Relaxed structures: I41/amd ZrSiO4(100) on R-3m Al4C3(0001)

1 cell of ZrSiO4(100) on 4 of Al4C3(0001), with [001] along [10-10]; the film is strained by +0.8% and −3.7% in the plane and +1.4% along its normal. The learned potential PET-MAD placed the film on the substrate, for up to three pairs of terminations. DFT then relaxed up to 6 Å on each side of the interface, with the rest of the substrate held and the rest of the film rigid, and the same atoms of each slab alone.

The interface (48 Al, 36 C, 48 O, 12 Si and 12 Zr atoms), relaxed in r2SCAN+rVV10:
156
Lattice="0 5.7685 0 -6.6608 0 0 0 0 57.6" pbc="T T F"
Al -3.332 1.918 6.747
Al -0.002 1.918 6.747
Al -4.997 4.802 6.747
Al -1.667 4.802 6.747
C -4.997 2.879 6.984
C -1.667 2.879 6.984
C -3.332 5.763 6.984
C -0.002 5.763 6.984
Al -4.994 2.881 8.925
Al -1.663 2.881 8.925
Al -6.659 5.765 8.925
Al -3.329 5.765 8.925
C -3.33 1.919 9.932
C 0 1.919 9.932
C -4.996 4.804 9.932
C -1.665 4.804 9.932
Al -4.994 0.957 10.913
Al -1.664 0.957 10.913
Al -6.66 3.841 10.913
Al -3.329 3.841 10.913
C -4.996 0.961 12.823
C -1.665 0.961 12.823
C -3.33 3.846 12.823
C 0 3.846 12.823
Al -3.33 1.923 13.16
Al 0 1.923 13.16
Al -4.996 4.807 13.16
Al -1.665 4.807 13.16
Al -4.996 0.961 14.978
Al -1.665 0.961 14.978
Al -3.33 3.846 14.978
Al 0 3.846 14.978
C -3.33 1.923 15.316
C 0 1.923 15.316
C -4.996 4.807 15.316
C -1.665 4.807 15.316
Al -3.33 1.923 17.228
Al 0 1.923 17.228
Al -4.996 4.807 17.228
Al -1.665 4.807 17.228
C -4.996 0.961 18.219
C -1.665 0.961 18.219
C -3.33 3.846 18.219
C 0 3.846 18.219
Al -3.33 0 19.21
Al 0 0 19.21
Al -4.996 2.884 19.21
Al -1.665 2.884 19.21
C -3.33 0 21.122
C 0 0 21.122
C -4.996 2.884 21.122
C -1.665 2.884 21.122
Al -4.996 0.961 21.459
Al -1.665 0.961 21.459
Al -3.33 3.846 21.459
Al 0 3.846 21.459
Al -3.33 0 23.278
Al 0 0 23.278
Al -4.996 2.884 23.278
Al -1.665 2.884 23.278
C -4.996 0.961 23.615
C -1.665 0.961 23.615
C -3.33 3.846 23.615
C 0 3.846 23.615
Al -4.993 0.985 25.521
Al -1.668 0.985 25.521
Al -3.33 3.83 25.542
Al 0 3.843 25.537
C -3.331 0.03 26.503
C 0 0.031 26.49
C -4.993 2.874 26.542
C -1.668 2.874 26.542
Al 0 1.913 27.546
Al -5.001 4.854 27.487
Al -1.66 4.854 27.487
Al -3.331 1.893 27.576
C -5.01 4.838 29.37
C -1.652 4.838 29.37
C 0 1.953 29.525
C -3.331 1.921 29.592
Al -5.001 2.947 29.608
Al -1.661 2.947 29.608
Al -3.331 5.683 29.844
Al 0 5.764 29.806
O 0 0.124 31.707
O -3.33 5.129 31.72
O -5.446 3.71 32.807
O -1.215 3.71 32.809
Si -3.33 0.444 32.895
O -4.547 1.506 32.895
O -2.113 1.506 32.896
Zr 0 1.871 32.869
Zr -3.33 3.344 32.908
Si 0 4.776 32.851
O -6.66 0.002 34.127
O -3.332 5.185 34.147
O -6.66 2.285 34.977
O -3.331 2.932 34.991
Zr 0 0.435 36.221
O -4.561 0.855 36.228
O -2.1 0.853 36.224
Si -3.33 1.889 36.223
Si 0 3.319 36.218
O -5.431 4.357 36.227
O -1.229 4.359 36.223
Zr -3.33 4.774 36.236
O -0.005 2.292 37.456
O -3.325 2.922 37.455
O -0.001 0.038 38.333
O -3.331 5.175 38.334
Si -3.329 0.439 39.569
O -4.557 1.478 39.568
O -2.1 1.48 39.571
Zr 0.001 1.886 39.57
Zr -3.332 3.325 39.57
O -5.434 3.736 39.566
O -1.231 3.732 39.573
Si -0.002 4.774 39.569
O -6.655 0.037 40.805
O -3.335 5.176 40.806
O -0.001 2.29 41.684
O -3.331 2.922 41.683
Zr -0.002 0.441 42.92
O -4.561 0.848 42.923
O -2.104 0.852 42.917
Si -3.332 1.89 42.919
Si -6.659 3.323 42.919
O -5.43 4.364 42.921
O -1.226 4.362 42.918
Zr -3.33 4.77 42.92
O -0.005 2.292 44.156
O -3.325 2.922 44.155
O -0.001 0.038 45.033
O -3.331 5.175 45.034
Si -3.332 0.436 46.263
O -4.563 1.472 46.261
O -2.099 1.47 46.263
Zr -0.001 1.902 46.273
Zr -3.331 3.309 46.271
O -5.429 3.742 46.261
O -1.233 3.742 46.265
Si 0 4.776 46.263
O -0.001 0.054 47.494
O -3.332 5.16 47.495
O -6.659 2.346 48.368
O -3.334 2.865 48.367
Zr -0.001 0.479 49.554
Zr -3.332 4.728 49.554
O -4.53 0.824 49.74
O -2.131 0.825 49.736
Si -3.331 1.931 49.727
Si -0.001 3.277 49.73
O -5.463 4.385 49.742
O -1.2 4.385 49.74
O -0.001 2.098 50.812
O -3.33 3.11 50.811

The strained slab of I41/amd ZrSiO4(100) alone (48 O, 12 Si and 12 Zr atoms), relaxed in r2SCAN+rVV10:
72
Lattice="0 5.7685 0 -6.6608 0 0 0 0 33.6" pbc="T T F"
O -0.001 0.26 7.238
O -3.33 5.009 7.238
Si -3.331 0.425 8.317
O -4.527 1.534 8.306
O -2.134 1.533 8.308
O -5.465 3.736 8.307
O -1.197 3.736 8.309
Si 0 4.844 8.318
Zr -0.001 1.879 8.489
Zr -3.331 3.39 8.489
O 0 0.007 9.675
O -3.332 5.262 9.675
O 0 2.301 10.551
O -3.332 2.969 10.551
Zr -0.001 0.454 11.773
O -4.563 0.887 11.782
O -2.099 0.885 11.778
Si -3.33 1.92 11.781
Si -0.001 3.35 11.781
O -5.429 4.383 11.782
O -1.232 4.385 11.778
Zr -3.331 4.816 11.773
O -0.005 2.321 13.012
O -3.325 2.95 13.01
O -0.002 0.067 13.889
O -3.332 5.203 13.889
Si -3.329 0.467 15.125
O -4.558 1.507 15.123
O -2.1 1.508 15.127
Zr 0 1.915 15.125
Zr -3.333 3.354 15.125
O -5.435 3.765 15.122
O -1.231 3.761 15.128
Si -0.002 4.803 15.124
O -6.656 0.066 16.36
O -3.336 5.205 16.362
O -0.002 2.319 17.239
O -3.332 2.951 17.239
Zr -0.002 0.47 18.475
O -4.562 0.876 18.478
O -2.104 0.881 18.472
Si -3.333 1.918 18.475
Si -6.66 3.351 18.475
O -5.431 4.392 18.477
O -1.227 4.391 18.474
Zr -3.33 4.799 18.475
O -0.005 2.321 19.712
O -3.325 2.95 19.711
O -0.002 0.067 20.589
O -3.332 5.203 20.589
Si -3.332 0.465 21.819
O -4.564 1.5 21.817
O -2.1 1.499 21.818
Zr -0.002 1.931 21.828
Zr -3.332 3.338 21.827
O -5.429 3.77 21.816
O -1.234 3.771 21.821
Si 0 4.804 21.818
O -0.002 0.082 23.049
O -3.333 5.188 23.05
O -6.659 2.374 23.924
O -3.334 2.894 23.923
Zr -0.001 0.507 25.11
Zr -3.332 4.756 25.109
O -4.531 0.853 25.295
O -2.132 0.853 25.291
Si -3.331 1.96 25.282
Si -0.002 3.305 25.285
O -5.464 4.414 25.298
O -1.2 4.414 25.296
O -0.002 2.126 26.368
O -3.331 3.139 26.367
